Relaxed crystal structures

Tl2Ag2TiS4 (I-42m), relaxed in r2SCAN+rVV10:
{"group": "I-42m", "cell": {"a": 6.046, "c": 13.981}, "sites": [["Tl", "4e", 0, 0, 0.2699], ["Ag", "4c", 0, 0.5, 0], ["Ti", "2a", 0, 0, 0], ["S", "8i", 0.2125, 0.2125, 0.0982]]}

CsAg2NbS4 (I-42m), relaxed in r2SCAN+rVV10:
{"group": "I-42m", "cell": {"a": 6.831, "c": 8.889}, "sites": [["Cs", "2a", 0, 0, 0], ["Ag", "4d", 0, 0.5, 0.25], ["Nb", "2b", 0, 0, 0.5], ["S", "8i", 0.1888, 0.1888, 0.3444]]}

CsAg2TaS4 (I-42m), relaxed in r2SCAN+rVV10:
{"group": "I-42m", "cell": {"a": 6.839, "c": 8.886}, "sites": [["Cs", "2a", 0, 0, 0], ["Ag", "4d", 0, 0.5, 0.25], ["Ta", "2b", 0, 0, 0.5], ["S", "8i", 0.1886, 0.1886, 0.3458]]}

NaAg2TaS4 (I-42m), relaxed in r2SCAN+rVV10:
{"group": "I-42m", "cell": {"a": 6.092, "c": 10.411}, "sites": [["Na", "2a", 0, 0, 0], ["Ag", "4d", 0, 0.5, 0.25], ["Ta", "2b", 0, 0, 0.5], ["S", "8i", 0.2183, 0.2183, 0.3759]]}

Ag2InTaS4 (I-42m), relaxed in r2SCAN+rVV10:
{"group": "I-42m", "cell": {"a": 6.666, "c": 8.71}, "sites": [["In", "2a", 0, 0, 0], ["Ag", "4d", 0, 0.5, 0.25], ["Ta", "2b", 0, 0, 0.5], ["S", "8i", 0.2, 0.2, 0.3525]]}

Tl2AgBS3 (R3), relaxed in r2SCAN+rVV10:
{"group": "R3", "cell": {"a": 6.404, "c": 15.541}, "sites": [["B", "3a", 0, 0, 0], ["Tl", "3a", 0, 0, 0.2053], ["Tl", "3a", 0, 0, 0.4632], ["Ag", "3a", 0, 0, 0.6622], ["S", "9b", 0.2656, 0.2986, 0.0016]]}

K2AgSbS4 (I-4), relaxed in r2SCAN:
{"group": "I-4", "cell": {"a": 7.471, "c": 8.157}, "sites": [["K", "2a", 0, 0, 0], ["Sb", "2b", 0, 0, 0.5], ["Ag", "2c", 0, 0.5, 0.25], ["K", "2d", 0, 0.5, 0.75], ["S", "8g", 0.1566, 0.2129, 0.3421]]}

K2AgNbS4 (I-4), relaxed in r2SCAN+rVV10:
{"group": "I-4", "cell": {"a": 7.35, "c": 8.057}, "sites": [["K", "2a", 0, 0, 0], ["Nb", "2b", 0, 0, 0.5], ["Ag", "2c", 0, 0.5, 0.25], ["K", "2d", 0, 0.5, 0.75], ["S", "8g", 0.1557, 0.2086, 0.3443]]}

Na2AgTaS4 (I-4), relaxed in r2SCAN+rVV10:
{"group": "I-4", "cell": {"a": 7.135, "c": 7.392}, "sites": [["Na", "2a", 0, 0, 0], ["Ta", "2b", 0, 0, 0.5], ["Ag", "2c", 0, 0.5, 0.25], ["Na", "2d", 0, 0.5, 0.75], ["S", "8g", 0.1763, 0.1942, 0.3233]]}

Rb2AgNbS4 (I-4), relaxed in r2SCAN:
{"group": "I-4", "cell": {"a": 7.503, "c": 8.523}, "sites": [["Rb", "2a", 0, 0, 0], ["Rb", "2c", 0, 0.5, 0.25], ["Ag", "2b", 0, 0, 0.5], ["Nb", "2d", 0, 0.5, 0.75], ["S", "8g", 0.1411, 0.2878, 0.6025]]}

Rb2AgNbS4 (I-4), relaxed in r2SCAN+rVV10:
{"group": "I-4", "cell": {"a": 7.463, "c": 8.347}, "sites": [["Rb", "2a", 0, 0, 0], ["Nb", "2b", 0, 0, 0.5], ["Ag", "2c", 0, 0.5, 0.25], ["Rb", "2d", 0, 0.5, 0.75], ["S", "8g", 0.144, 0.2128, 0.3509]]}

Cs2AgNbS4 (I-4), relaxed in r2SCAN+rVV10:
{"group": "I-4", "cell": {"a": 7.592, "c": 8.722}, "sites": [["Cs", "2a", 0, 0, 0], ["Nb", "2b", 0, 0, 0.5], ["Ag", "2c", 0, 0.5, 0.25], ["Cs", "2d", 0, 0.5, 0.75], ["S", "8g", 0.1284, 0.2168, 0.3571]]}

Cs2AgNbSe4 (I-4), relaxed in r2SCAN+rVV10:
{"group": "I-4", "cell": {"a": 7.934, "c": 8.895}, "sites": [["Cs", "2a", 0, 0, 0], ["Nb", "2b", 0, 0, 0.5], ["Ag", "2c", 0, 0.5, 0.25], ["Cs", "2d", 0, 0.5, 0.75], ["Se", "8g", 0.1343, 0.2177, 0.3543]]}
